Relaxed crystal structures

BaRh3As2 (C2/m), relaxed in r2SCAN:
{"group": "C2/m", "cell": {"a": 15.435, "b": 4.092, "c": 8.316, "beta": 114.62}, "sites": [["Ba", "4i", 0.1443, 0, 0.0651], ["Rh", "4i", 0.0456, 0, 0.3888], ["Rh", "4i", 0.3129, 0, 0.5604], ["Rh", "4i", 0.4046, 0, 0.3402], ["As", "4i", 0.1854, 0, 0.662], ["As", "4i", 0.477, 0, 0.776]]}

RhAs3 (Im-3), relaxed in r2SCAN:
{"group": "Im-3", "cell": {"a": 8.504}, "sites": [["Rh", "8c", 0.25, 0.25, 0.25], ["As", "24g", 0, 0.1458, 0.3485]]}

BaRhAs (P213), relaxed in r2SCAN:
{"group": "P2_13", "cell": {"a": 6.689}, "sites": [["Ba", "4a", 0.1151, 0.1151, 0.1151], ["Rh", "4a", 0.8441, 0.8441, 0.8441], ["As", "4a", 0.407, 0.407, 0.407]]}

Ba2As (I4/mmm), relaxed in r2SCAN:
{"group": "I4/mmm", "cell": {"a": 5.034, "c": 18.012}, "sites": [["Ba", "4c", 0, 0.5, 0], ["Ba", "4e", 0, 0, 0.1837], ["As", "4e", 0, 0, 0.3672]]}

Ba2As (P-3m1), relaxed in r2SCAN:
{"group": "P-3m1", "cell": {"a": 4.754, "c": 8.285}, "sites": [["Ba", "2d", "1/3", "2/3", 0.2099], ["As", "1a", 0, 0, 0]]}

Ba4As3 (I-43d), relaxed in r2SCAN:
{"group": "I-43d", "cell": {"a": 9.986}, "sites": [["Ba", "16c", 0.07, 0.07, 0.07], ["As", "12a", 0.375, 0, 0.25]]}

Ba5Rh2 (C2/c), relaxed in r2SCAN:
{"group": "C2/c", "cell": {"a": 17.991, "b": 7.441, "c": 8.201, "beta": 93.55}, "sites": [["Ba", "4e", 0, 0.0486, 0.25], ["Ba", "8f", 0.0902, 0.4065, 0.9064], ["Ba", "8f", 0.211, 0.0728, 0.3339], ["Rh", "8f", 0.1091, 0.2291, 0.5748]]}

Ba6Rh (Pnma), relaxed in r2SCAN:
{"group": "Pnma", "cell": {"a": 15.022, "b": 13.643, "c": 7.911}, "sites": [["Ba", "4c", 0.0011, 0.25, 0.2157], ["Ba", "4c", 0.2458, 0.25, 0.6024], ["Ba", "8d", 0.011, 0.0914, 0.744], ["Ba", "8d", 0.239, 0.0922, 0.0752], ["Rh", "4c", 0.1235, 0.25, 0.9093]]}

Ba5As3 (P63/mcm), relaxed in r2SCAN:
{"group": "P6_3/mcm", "cell": {"a": 9.503, "c": 7.725}, "sites": [["Ba", "4d", "1/3", "2/3", 0], ["Ba", "6g", 0.2573, 0, 0.25], ["As", "6g", 0.6074, 0, 0.25]]}

Rh2As (Pnma), relaxed in r2SCAN:
{"group": "Pnma", "cell": {"a": 5.928, "b": 3.936, "c": 7.378}, "sites": [["Rh", "4c", 0.8556, 0.25, 0.071], ["Rh", "4c", 0.9678, 0.25, 0.6711], ["As", "4c", 0.26, 0.25, 0.1151]]}
